Relaxed surfaces of Tb2AlFe3 (P63/mmc)

Miller indices refer to the conventional cell with roughly a = 5.3 Å, c = 8.5 Å. A slab's termination, or an adsorbate's site, needn't be the most stable one. Unless it was free, the lattice is the bulk crystal's, which may come from another functional.

A (10-10) slab (6 Al, 18 Fe and 12 Tb atoms), relaxed in r2SCAN:
36
Lattice="5.2835 0 0 0 8.6581 0 0 0 27.6166" pbc="T T F"
Tb 0 4.779 7.6
Tb 0 8.208 7.6
Fe 2.642 6.494 7.946
Fe 1.316 2.165 8.672
Fe 3.967 2.165 8.672
Al 2.642 0.023 9.189
Al 2.642 4.307 9.189
Fe 1.215 6.494 9.866
Fe 4.068 6.494 9.866
Tb 0 0.516 10.749
Tb 0 3.813 10.749
Fe 2.642 2.165 10.815
Tb 2.642 4.871 12.268
Fe 0 6.494 12.254
Tb 2.642 8.117 12.268
Fe 1.34 2.165 13.087
Fe 3.944 2.165 13.087
Al 0 0 13.808
Al 0 4.329 13.808
Fe 1.34 6.494 14.529
Fe 3.944 6.494 14.529
Tb 2.642 0.542 15.348
Tb 2.642 3.787 15.348
Fe 0 2.165 15.361
Fe 2.642 6.494 16.801
Tb 0 4.845 16.867
Tb 0 8.142 16.867
Fe 1.215 2.165 17.75
Fe 4.068 2.165 17.75
Al 2.642 4.352 18.426
Al 2.642 8.636 18.426
Fe 1.316 6.494 18.944
Fe 3.967 6.494 18.944
Fe 2.642 2.165 19.67
Tb 0 0.45 20.016
Tb 0 3.879 20.016

A (0001) slab (8 Al, 24 Fe and 16 Tb atoms), relaxed in r2SCAN:
48
Lattice="5.2835 0 0 0 9.1514 0 0 0 32.6962" pbc="T T F"
Al 0 0.08 7.909
Tb 0 3.262 8.288
Tb 2.642 7.416 8.25
Fe 1.32 0.761 9.89
Fe 3.963 0.761 9.89
Fe 2.642 3.055 9.92
Fe 0 7.626 9.855
Fe 1.277 5.348 9.957
Fe 4.007 5.348 9.957
Tb 0 3.052 11.482
Tb 2.642 7.61 11.466
Al 0 9.147 12.023
Al 2.642 4.576 12.065
Tb 2.642 1.522 12.581
Tb 0 6.104 12.608
Fe 0 1.562 14.18
Fe 1.294 3.794 14.197
Fe 3.99 3.794 14.197
Fe 2.642 6.13 14.195
Fe 1.352 8.369 14.173
Fe 3.931 8.369 14.173
Tb 2.642 1.526 15.792
Tb 0 6.099 15.808
Al 0 0.001 16.34
Al 2.642 4.575 16.356
Tb 0 3.05 16.903
Tb 2.642 7.628 16.888
Fe 1.348 0.782 18.499
Fe 3.936 0.782 18.499
Fe 2.642 3.014 18.516
Fe 1.289 5.358 18.523
Fe 3.994 5.358 18.523
Fe 0 7.597 18.501
Tb 0 3.054 20.115
Tb 2.642 7.623 20.088
Al 0 0 20.63
Al 2.642 4.58 20.673
Tb 2.642 1.524 21.214
Tb 0 6.117 21.23
Fe 1.365 8.379 22.739
Fe 3.918 8.379 22.739
Fe 0 1.52 22.776
Fe 1.322 3.815 22.806
Fe 3.962 3.815 22.806
Fe 2.642 6.101 22.84
Tb 2.642 1.315 24.408
Tb 0 6.312 24.446
Al 2.642 4.497 24.788

A (10-12) slab (8 Al, 24 Fe and 16 Tb atoms), relaxed in r2SCAN:
48
Lattice="5.2835 0 0 0 12.598 0 0 0 27.7138" pbc="T T F"
Tb 0 3.512 7.812
Fe 1.232 0.667 8.361
Fe 4.051 0.667 8.361
Tb 2.642 10.537 8.429
Fe 0 6.231 9.009
Al 2.642 2.689 9.168
Al 0 8.905 9.151
Tb 2.642 7.284 9.604
Fe 0 11.5 9.681
Fe 1.321 4.608 10.213
Fe 3.963 4.608 10.213
Tb 0 1.931 10.668
Tb 2.642 0.05 10.852
Fe 1.383 9.852 11.135
Fe 3.901 9.852 11.135
Tb 0 7.144 11.655
Fe 2.642 3.006 11.833
Al 2.642 5.631 12.267
Al 0 11.858 12.284
Fe 2.642 8.235 12.746
Tb 0 4.144 12.954
Fe 1.341 1.325 13.348
Fe 3.942 1.325 13.348
Tb 2.642 11.158 13.722
Tb 0 9.319 13.992
Fe 1.301 6.554 14.367
Fe 3.983 6.554 14.367
Tb 2.642 3.735 14.761
Fe 0 12.242 14.968
Al 0 2.248 15.447
Al 2.642 8.619 15.43
Fe 0 4.872 15.882
Tb 2.642 0.735 16.059
Fe 1.259 10.625 16.579
Fe 4.025 10.625 16.579
Tb 0 7.83 16.861
Tb 2.642 5.949 17.048
Fe 1.321 3.271 17.502
Fe 3.963 3.271 17.502
Fe 2.642 8.978 18.033
Tb 0 0.595 18.11
Al 0 5.191 18.547
Al 2.642 11.573 18.563
Fe 2.642 1.648 18.705
Tb 0 9.94 19.286
Fe 1.409 7.213 19.354
Fe 3.874 7.213 19.354
Tb 2.642 4.366 19.902

A (10-11) slab (12 Al, 36 Fe and 24 Tb atoms), relaxed in r2SCAN:
72
Lattice="10.1429 0 0 -2.7523 10.2024 0 0 0 27.5165" pbc="T T F"
Al 3.828 1.035 7.913
Tb 6.922 4.6 8.14
Tb 5.609 9.721 8.144
Fe 1.316 0.357 8.346
Fe -0.388 5.366 8.491
Tb 1.852 3.269 8.639
Tb 0.49 8.311 8.638
Fe 5.578 0.052 9.479
Fe 4.85 2.76 9.481
Fe 3.549 7.864 9.546
Fe 4.27 5.191 9.551
Al 7.374 1.974 9.695
Al 6.036 7.113 9.7
Fe -0.237 1.284 9.987
Fe -2.298 8.981 9.999
Fe -0.942 3.722 10.068
Fe -1.674 6.51 10.079
Tb 2.811 0.757 10.697
Tb 1.43 5.86 10.661
Tb 6.516 4.483 11.324
Tb 5.131 9.605 11.328
Fe 3.462 3.683 11.359
Fe 2.104 8.762 11.357
Al 0.949 2.988 11.684
Al -0.42 8.101 11.693
Fe 8.547 2.314 12.119
Fe 7.18 7.402 12.127
Tb 5.569 1.505 12.18
Tb 4.194 6.602 12.164
Tb 0.482 0.127 12.833
Tb -0.911 5.229 12.82
Fe 2.779 2.105 13.416
Fe 2.079 4.689 13.408
Fe 1.41 7.197 13.415
Fe 0.716 9.786 13.423
Al 4.634 3.985 13.757
Al 3.266 9.092 13.76
Fe 7.874 0.769 14.101
Fe 7.185 3.29 14.093
Fe 6.49 5.879 14.102
Fe 5.822 8.387 14.109
Tb 0.028 2.747 14.684
Tb -1.331 7.847 14.697
Tb 5.083 1.369 15.337
Fe 2.106 0.559 15.398
Fe 0.72 5.674 15.39
Tb 3.707 6.475 15.354
Al 8.32 4.975 15.824
Al 6.951 10.088 15.833
Tb 2.77 3.471 16.19
Fe 5.797 4.314 16.161
Tb 1.384 8.593 16.192
Fe 4.439 9.393 16.158
Tb 7.841 2.117 16.82
Tb 6.472 7.217 16.856
Fe -0.569 6.567 17.438
Fe -1.3 9.354 17.449
Fe 0.747 1.591 17.529
Fe 0.056 4.095 17.518
Al 3.279 0.899 17.821
Al 1.864 5.963 17.818
Fe 5.802 0.114 18.036
Fe 5.075 2.822 18.039
Fe 4.352 5.212 17.971
Fe 3.631 7.885 17.965
Tb 7.41 4.765 18.88
Tb 6.05 9.808 18.878
Fe -1.853 7.71 19.026
Fe 9.336 2.516 19.171
Tb 2.291 3.355 19.373
Tb 0.98 8.477 19.377
Al 6.825 1.839 19.605

A (11-22) slab (10 Al, 30 Fe and 20 Tb atoms), relaxed in r2SCAN:
60
Lattice="9.1514 0 0 0 10.1429 0 0 0 26.6552" pbc="T T F"
Fe 3.059 0.429 7.989
Tb 7.573 1.798 8.419
Tb 6.175 7.002 8.437
Al 4.597 2.302 8.822
Al 9.101 7.431 8.87
Tb 1.569 2.859 8.991
Fe 4.032 4.751 9.046
Tb 3.008 7.875 9.024
Fe 0.755 9.881 8.967
Fe 5.267 9.925 9.04
Fe 8.31 4.922 9.07
Fe 6.158 4.106 9.948
Fe 7.577 9.24 9.946
Tb 3.022 0.503 10.84
Tb 1.527 5.589 10.831
Al 9.132 0.984 11.028
Fe 8.401 3.458 10.988
Fe 5.35 8.537 11.033
Fe 3.77 3.46 11.069
Al 4.603 6.077 11.053
Fe 0.795 8.535 11.1
Tb 6.109 1.408 11.357
Tb 7.62 6.501 11.377
Fe 1.525 2.817 12.169
Fe 3.042 7.863 12.193
Tb 6.097 4.173 13.04
Tb 7.635 9.251 13.039
Fe 3.801 2.119 13.323
Fe 8.369 2.095 13.321
Al 0 4.639 13.328
Fe 0.783 7.183 13.333
Fe 5.351 7.159 13.331
Al 4.576 9.71 13.327
Tb 1.516 0.027 13.615
Tb 3.054 5.105 13.615
Fe 6.11 1.415 14.461
Fe 7.626 6.461 14.486
Tb 1.532 2.776 15.277
Tb 3.042 7.869 15.297
Fe 3.801 0.74 15.621
Fe 8.356 0.742 15.554
Al 4.548 3.201 15.602
Fe 5.382 5.818 15.586
Al 0.019 8.294 15.626
Fe 0.751 5.82 15.669
Tb 7.625 3.689 15.825
Tb 6.13 8.774 15.814
Fe 1.575 0.037 16.708
Fe 2.994 5.172 16.706
Tb 6.144 1.403 17.63
Fe 0.843 4.353 17.586
Fe 5.119 4.526 17.609
Fe 3.885 9.496 17.613
Tb 7.581 6.42 17.662
Fe 8.396 9.54 17.686
Al 0.051 1.846 17.785
Al 4.553 6.976 17.832
Tb 2.977 2.273 18.217
Tb 1.579 7.484 18.235
Fe 6.092 8.849 18.666
